Relaxed structures from a DFT study of the hcp Ti(0001) / C54 TiSi2(001) junction

They can include metastable forms and reference structures, such as a clean host or a free molecule. Learned potentials proposed many of the starting structures, and made any amorphous part.

The stack (70 Si and 129 Ti atoms, net moment 25.1 μB), relaxed in r2SCAN under constraints:
199
Lattice="12.716 0 0 -6.3781 10.9868 0 0 0 34" pbc="T T F"
Ti 11.045 0.193 6.5
Ti 6.024 0.772 6.5
Ti 1.004 1.35 6.5
Ti 8.699 1.928 6.5
Ti 3.679 2.506 6.5
Ti -1.342 3.085 6.5
Ti 6.354 3.663 6.5
Ti 1.333 4.241 6.5
Ti 9.029 4.819 6.5
Ti 4.008 5.398 6.5
Ti -1.013 5.976 6.5
Ti 6.683 6.554 6.5
Ti 1.662 7.132 6.5
Ti -3.358 7.711 6.5
Ti 4.337 8.289 6.5
Ti -0.683 8.867 6.5
Ti 7.012 9.445 6.5
Ti 1.992 10.024 6.5
Ti -3.029 10.602 6.5
Ti 12.714 -0.001 8.833
Ti 7.693 0.578 8.833
Ti 2.673 1.156 8.833
Ti 10.368 1.734 8.833
Ti 5.348 2.312 8.833
Ti 0.327 2.891 8.833
Ti 8.023 3.469 8.833
Ti 3.002 4.047 8.833
Ti -2.019 4.625 8.833
Ti 5.677 5.204 8.833
Ti 0.656 5.782 8.833
Ti 8.352 6.36 8.833
Ti 3.331 6.938 8.833
Ti -1.689 7.517 8.833
Ti 6.006 8.095 8.833
Ti 0.986 8.673 8.833
Ti -4.035 9.251 8.833
Ti 3.661 9.83 8.833
Ti -1.36 10.408 8.833
Ti 11.072 0.22 11.209
Ti 0.994 1.344 11.232
Ti 8.69 1.928 11.217
Ti 3.695 2.512 11.229
Ti -1.355 3.117 11.198
Ti 6.325 3.642 11.194
Ti 1.296 4.221 11.208
Ti 9.018 4.838 11.199
Ti 4 5.42 11.206
Ti -1.009 6.004 11.218
Ti 6.707 6.535 11.236
Ti 1.674 7.099 11.229
Ti -3.346 7.688 11.197
Ti 4.33 8.274 11.189
Ti 7.007 9.467 11.208
Ti 2.019 10.001 11.159
Ti -2.983 10.603 11.237
Ti 5.998 0.753 11.251
Ti -0.676 8.923 11.265
Ti 7.685 0.437 13.443
Ti 3.698 9.881 13.441
Ti 2.622 1.114 13.548
Ti 10.281 1.81 13.528
Ti 7.915 3.562 13.507
Ti 2.917 4.077 13.509
Ti 5.613 5.12 13.536
Ti 6.02 8.088 13.464
Ti -3.982 9.244 13.463
Ti 5.428 2.251 13.584
Ti 0.235 2.847 13.613
Ti -2.104 4.748 13.562
Ti 0.615 5.718 13.584
Ti 8.372 6.446 13.589
Ti 3.415 6.92 13.586
Ti -1.593 7.604 13.583
Ti 1.12 8.652 13.551
Ti 6.341 10.944 13.602
Ti -1.327 10.484 13.714
Ti 8.159 1.983 15.608
Ti 3.673 2.352 15.743
Ti 10.988 0.533 15.834
Ti -1.576 3.255 15.793
Si 6.049 3.681 15.756
Ti 1.72 6.916 15.844
Ti -3.187 7.719 15.829
Ti 4.514 8.619 15.762
Ti 7.204 9.201 15.841
Ti 0.945 1.362 15.924
Ti 1.372 4.086 15.876
Ti 8.662 4.708 15.914
Ti 3.954 5.268 15.913
Ti -1.03 5.996 15.927
Ti 6.398 6.527 15.866
Ti -0.285 8.91 15.93
Ti 2.308 10.084 15.872
Ti -3.099 10.465 15.909
Ti 6.054 0.998 17.158
Si 7.17 3.528 17.94
Ti 8.99 1.526 18.032
Si -1.046 1.918 17.968
Si 9.894 4.214 18.029
Si 2.427 5.232 18.001
Si 0.421 7.347 18.017
Si 5.999 8.306 17.974
Si -3.985 9.005 17.995
Si 4.116 10.289 17.977
Si 3.438 0.752 18.068
Si 1.691 2.648 18.058
Ti 4.375 3.319 18.094
Si 5.247 5.819 18.087
Ti 7.921 6.267 18.115
Si -2.109 6.752 18.102
Ti 3.237 7.785 18.078
Si 1.227 9.987 18.095
Ti -5.808 10.873 18.133
Ti -0.167 4.712 18.175
Ti -1.395 9.401 18.192
Si 5.223 1.99 20.059
Si 7.932 2.575 20.143
Ti 6.947 0.002 20.25
Si 9.699 0.426 20.191
Si -0.268 1.037 20.209
Ti 10.661 3.076 20.168
Si 0.637 3.56 20.234
Si 3.352 4.218 20.222
Ti 6.119 4.675 20.179
Si 8.83 5.151 20.214
Si -1.211 5.747 20.243
Ti 1.502 6.28 20.186
Si 4.248 6.751 20.173
Si 6.968 7.359 20.179
Ti -3.035 7.856 20.199
Si -0.316 8.351 20.226
Si 2.361 8.946 20.169
Ti 5.128 9.374 20.197
Si -4.841 9.895 20.226
Ti 2.44 1.581 20.265
Si -2.133 10.563 20.257
Si 8.369 0.286 22.331
Ti 11.067 0.757 22.341
Si 3.872 1.869 22.319
Ti 6.541 2.338 22.313
Si 9.238 2.821 22.306
Si -0.732 3.428 22.334
Si 4.717 4.394 22.321
Si 7.464 4.995 22.325
Si 0.149 5.953 22.341
Si 2.899 6.557 22.324
Ti 5.61 7.049 22.328
Si 8.317 7.515 22.333
Si -1.651 8.128 22.339
Ti 1.058 8.611 22.35
Si 3.751 9.085 22.325
Si 6.516 9.694 22.333
Si 1.059 1.244 22.356
Ti 1.993 3.897 22.354
Ti -2.558 5.472 22.357
Ti -3.489 10.189 22.364
Si -0.778 10.66 22.355
Si 2.003 0.274 24.479
Ti 4.716 0.765 24.479
Si 7.429 1.256 24.479
Si 10.175 1.844 24.479
Ti 0.172 2.334 24.479
Si 2.884 2.825 24.479
Si 5.631 3.413 24.479
Ti 8.343 3.904 24.479
Si -1.66 4.395 24.479
Si 1.086 4.983 24.479
Ti 3.799 5.473 24.479
Si 6.512 5.964 24.479
Si -3.458 6.552 24.479
Ti -0.745 7.043 24.479
Si 1.967 7.534 24.479
Si 4.714 8.122 24.479
Ti 7.426 8.613 24.479
Si -2.577 9.103 24.479
Si 0.169 9.691 24.479
Ti 2.882 10.182 24.479
Si 5.595 10.673 24.479
Si 3.343 0.471 26.606
Si 6.089 1.059 26.606
Ti 8.802 1.55 26.606
Si 11.515 2.04 26.606
Si 1.545 2.628 26.606
Ti 4.258 3.119 26.606
Si 6.97 3.61 26.606
Si 9.716 4.198 26.606
Ti -0.287 4.689 26.606
Si 2.426 5.18 26.606
Si 5.172 5.767 26.606
Ti 7.885 6.258 26.606
Si -2.118 6.749 26.606
Si 0.628 7.337 26.606
Ti 3.341 7.828 26.606
Si 6.053 8.319 26.606
Si -3.916 8.906 26.606
Ti -1.204 9.397 26.606
Si 1.509 9.888 26.606
Si 4.255 10.476 26.606
Ti -5.748 10.967 26.606

One of the parted halves (95 Ti atoms), relaxed in r2SCAN with the first 38 atoms held:
95
Lattice="12.716 0 0 -6.3781 10.9868 0 0 0 34" pbc="T T F"
Ti 11.045 0.193 6.5
Ti 6.024 0.772 6.5
Ti 1.004 1.35 6.5
Ti 8.699 1.928 6.5
Ti 3.679 2.506 6.5
Ti -1.342 3.085 6.5
Ti 6.354 3.663 6.5
Ti 1.333 4.241 6.5
Ti 9.029 4.819 6.5
Ti 4.008 5.398 6.5
Ti -1.013 5.976 6.5
Ti 6.683 6.554 6.5
Ti 1.662 7.132 6.5
Ti -3.358 7.711 6.5
Ti 4.337 8.289 6.5
Ti -0.683 8.867 6.5
Ti 7.012 9.445 6.5
Ti 1.992 10.024 6.5
Ti -3.029 10.602 6.5
Ti 12.714 -0.001 8.833
Ti 7.693 0.578 8.833
Ti 2.673 1.156 8.833
Ti 10.368 1.734 8.833
Ti 5.348 2.312 8.833
Ti 0.327 2.891 8.833
Ti 8.023 3.469 8.833
Ti 3.002 4.047 8.833
Ti -2.019 4.625 8.833
Ti 5.677 5.204 8.833
Ti 0.656 5.782 8.833
Ti 8.352 6.36 8.833
Ti 3.331 6.938 8.833
Ti -1.689 7.517 8.833
Ti 6.006 8.095 8.833
Ti 0.986 8.673 8.833
Ti -4.035 9.251 8.833
Ti 3.661 9.83 8.833
Ti -1.36 10.408 8.833
Ti 11.047 0.195 11.179
Ti 6.028 0.775 11.178
Ti 1.008 1.353 11.179
Ti 8.704 1.928 11.178
Ti 3.683 2.505 11.178
Ti -1.339 3.085 11.179
Ti 6.355 3.665 11.179
Ti 1.336 4.244 11.178
Ti 9.034 4.822 11.178
Ti 4.013 5.4 11.179
Ti -1.009 5.975 11.179
Ti 6.686 6.552 11.178
Ti 1.666 7.134 11.179
Ti -3.356 7.715 11.178
Ti 4.34 8.292 11.178
Ti -0.677 8.868 11.179
Ti 7.018 9.446 11.178
Ti 1.995 10.024 11.178
Ti -3.027 10.602 11.179
Ti 7.689 0.569 13.574
Ti 2.674 1.154 13.578
Ti 10.376 1.738 13.579
Ti 5.352 2.313 13.58
Ti 0.32 2.894 13.577
Ti 8.013 3.473 13.57
Ti 3.001 4.043 13.572
Ti -2.017 4.615 13.58
Ti 5.675 5.201 13.58
Ti 0.659 5.79 13.576
Ti 8.355 6.363 13.575
Ti 3.327 6.935 13.577
Ti -1.695 7.514 13.572
Ti 6.007 8.093 13.572
Ti 0.992 8.669 13.58
Ti -4.033 9.252 13.582
Ti 3.657 9.838 13.578
Ti -1.363 10.411 13.573
Ti 6.331 10.981 13.572
Ti 1.001 1.349 15.74
Ti 8.698 1.931 15.733
Ti 3.681 2.508 15.748
Ti 1.335 4.244 15.743
Ti 9.027 4.819 15.744
Ti 4.006 5.396 15.748
Ti -1.011 5.978 15.743
Ti 6.685 6.555 15.745
Ti 4.338 8.291 15.74
Ti -0.684 8.867 15.739
Ti 7.01 9.446 15.747
Ti 11.048 0.196 15.754
Ti 6.025 0.77 15.75
Ti -1.339 3.084 15.766
Ti 6.355 3.664 15.758
Ti 1.665 7.133 15.761
Ti -3.356 7.711 15.754
Ti 1.993 10.025 15.755
Ti -3.025 10.603 15.755

One of the parted halves (95 Ti atoms, net moment 48.1 μB), relaxed in r2SCAN with the first 38 atoms held:
95
Lattice="12.716 0 0 -6.3781 10.9868 0 0 0 34" pbc="T T F"
Ti 11.045 0.193 6.5
Ti 6.024 0.772 6.5
Ti 1.004 1.35 6.5
Ti 8.699 1.928 6.5
Ti 3.679 2.506 6.5
Ti -1.342 3.085 6.5
Ti 6.354 3.663 6.5
Ti 1.333 4.241 6.5
Ti 9.029 4.819 6.5
Ti 4.008 5.398 6.5
Ti -1.013 5.976 6.5
Ti 6.683 6.554 6.5
Ti 1.662 7.132 6.5
Ti -3.358 7.711 6.5
Ti 4.337 8.289 6.5
Ti -0.683 8.867 6.5
Ti 7.012 9.445 6.5
Ti 1.992 10.024 6.5
Ti -3.029 10.602 6.5
Ti 12.714 -0.001 8.833
Ti 7.693 0.578 8.833
Ti 2.673 1.156 8.833
Ti 10.368 1.734 8.833
Ti 5.348 2.312 8.833
Ti 0.327 2.891 8.833
Ti 8.023 3.469 8.833
Ti 3.002 4.047 8.833
Ti -2.019 4.625 8.833
Ti 5.677 5.204 8.833
Ti 0.656 5.782 8.833
Ti 8.352 6.36 8.833
Ti 3.331 6.938 8.833
Ti -1.689 7.517 8.833
Ti 6.006 8.095 8.833
Ti 0.986 8.673 8.833
Ti -4.035 9.251 8.833
Ti 3.661 9.83 8.833
Ti -1.36 10.408 8.833
Ti 11.044 0.191 11.19
Ti 6.025 0.77 11.192
Ti 1.004 1.348 11.19
Ti 8.699 1.924 11.19
Ti 3.681 2.503 11.191
Ti -1.341 3.083 11.192
Ti 6.353 3.661 11.191
Ti 1.335 4.238 11.19
Ti 9.03 4.817 11.19
Ti 4.011 5.396 11.191
Ti -1.011 5.972 11.191
Ti 6.684 6.55 11.191
Ti 1.665 7.129 11.191
Ti -3.359 7.709 11.193
Ti 4.339 8.286 11.19
Ti -0.681 8.864 11.191
Ti 7.013 9.442 11.191
Ti 1.991 10.02 11.191
Ti -3.029 10.598 11.191
Ti 7.69 0.568 13.601
Ti 2.671 1.152 13.6
Ti 10.371 1.731 13.6
Ti 5.351 2.308 13.602
Ti 0.323 2.888 13.602
Ti 8.018 3.466 13.599
Ti 3.001 4.041 13.598
Ti -2.018 4.616 13.601
Ti 5.676 5.199 13.603
Ti 0.657 5.781 13.601
Ti 8.353 6.356 13.601
Ti 3.329 6.933 13.6
Ti -1.696 7.512 13.599
Ti 6.005 8.091 13.601
Ti 0.988 8.664 13.602
Ti -4.036 9.248 13.603
Ti 3.656 9.829 13.601
Ti -1.363 10.405 13.601
Ti 6.332 10.978 13.6
Ti 11.045 0.189 15.817
Ti 6.025 0.766 15.817
Ti 1.005 1.345 15.813
Ti 8.701 1.922 15.809
Ti 3.682 2.503 15.814
Ti -1.34 3.079 15.821
Ti 6.357 3.659 15.819
Ti 1.336 4.235 15.813
Ti 9.031 4.814 15.815
Ti 4.008 5.392 15.814
Ti -1.01 5.971 15.812
Ti 6.684 6.55 15.815
Ti 1.666 7.126 15.822
Ti -3.358 7.707 15.817
Ti 4.338 8.285 15.812
Ti -0.684 8.861 15.811
Ti 7.013 9.441 15.817
Ti 1.991 10.017 15.819
Ti -3.029 10.598 15.817

One of the parted halves (70 Si and 35 Ti atoms), relaxed in r2SCAN with the first 42 atoms held:
105
Lattice="12.716 0 0 -6.3781 10.9868 0 0 0 34" pbc="T T F"
Si 11.182 0.01 24.66
Ti 1.178 0.5 24.66
Si 3.891 0.991 24.66
Si 6.637 1.579 24.66
Ti 9.35 2.07 24.66
Si -0.653 2.561 24.66
Si 2.093 3.149 24.66
Ti 4.806 3.64 24.66
Si 7.519 4.13 24.66
Si -2.451 4.718 24.66
Ti 0.262 5.209 24.66
Si 2.974 5.7 24.66
Si 5.72 6.288 24.66
Ti 8.433 6.779 24.66
Si -1.57 7.269 24.66
Si 1.176 7.857 24.66
Ti 3.889 8.348 24.66
Si 6.602 8.839 24.66
Si -3.368 9.427 24.66
Ti -0.655 9.918 24.66
Si 2.057 10.408 24.66
Si 12.521 0.206 26.787
Si 2.552 0.794 26.787
Ti 5.264 1.285 26.787
Si 7.977 1.776 26.787
Si 10.723 2.364 26.787
Ti 0.72 2.855 26.787
Si 3.433 3.346 26.787
Si 6.179 3.933 26.787
Ti 8.892 4.424 26.787
Si -1.112 4.915 26.787
Si 1.635 5.503 26.787
Ti 4.347 5.994 26.787
Si 7.06 6.485 26.787
Si -2.91 7.073 26.787
Ti -0.197 7.563 26.787
Si 2.516 8.054 26.787
Si 5.262 8.642 26.787
Ti -4.741 9.133 26.787
Si -2.029 9.624 26.787
Si 0.718 10.212 26.787
Ti 3.43 10.702 26.787
Si 12.622 0.097 18.279
Si 2.447 0.903 18.28
Ti 5.267 1.287 18.316
Si 8.086 1.663 18.28
Si 10.62 2.472 18.277
Ti 0.721 2.852 18.314
Si 3.535 3.233 18.279
Si 6.072 4.047 18.279
Ti 8.892 4.423 18.318
Si -1.004 4.798 18.28
Si 1.534 5.616 18.277
Ti 4.348 5.995 18.316
Si 7.163 6.371 18.276
Si -3.02 7.188 18.28
Ti -0.197 7.562 18.317
Si 2.623 7.944 18.28
Si 5.161 8.754 18.28
Ti -4.742 9.136 18.315
Si -1.921 9.513 18.277
Si 0.614 10.325 18.279
Ti 3.431 10.7 18.315
Ti 11.622 1.285 20.338
Ti 7.079 2.855 20.335
Ti 2.534 4.424 20.336
Ti -2.01 5.993 20.333
Ti 6.161 7.563 20.337
Ti 1.616 9.132 20.336
Ti -2.927 10.702 20.336
Si 6.166 0.22 20.421
Si 8.909 0.779 20.422
Si 1.621 1.788 20.422
Si 4.364 2.352 20.421
Si 9.794 3.357 20.421
Si -0.179 3.919 20.422
Si 5.248 4.929 20.422
Si 7.991 5.49 20.421
Si 0.705 6.496 20.421
Si 3.447 7.06 20.422
Si -3.841 8.068 20.422
Si -1.098 8.63 20.421
Si 4.331 9.637 20.422
Si -5.642 10.199 20.421
Si 4.813 0.019 22.522
Ti 7.537 0.5 22.535
Si 10.26 0.983 22.522
Si 0.269 1.588 22.522
Ti 2.993 2.07 22.535
Si 5.716 2.552 22.521
Si 8.441 3.159 22.521
Ti -1.552 3.639 22.535
Si 1.172 4.122 22.522
Si 3.896 4.728 22.521
Ti 6.62 5.21 22.535
Si 9.344 5.69 22.521
Si -0.648 6.297 22.521
Ti 2.075 6.779 22.535
Si 4.799 7.26 22.522
Si 7.524 7.867 22.522
Ti -2.469 8.349 22.535
Si 0.254 8.829 22.522
Si 2.979 9.436 22.522
Ti 5.703 9.918 22.535
Si -4.29 10.4 22.521
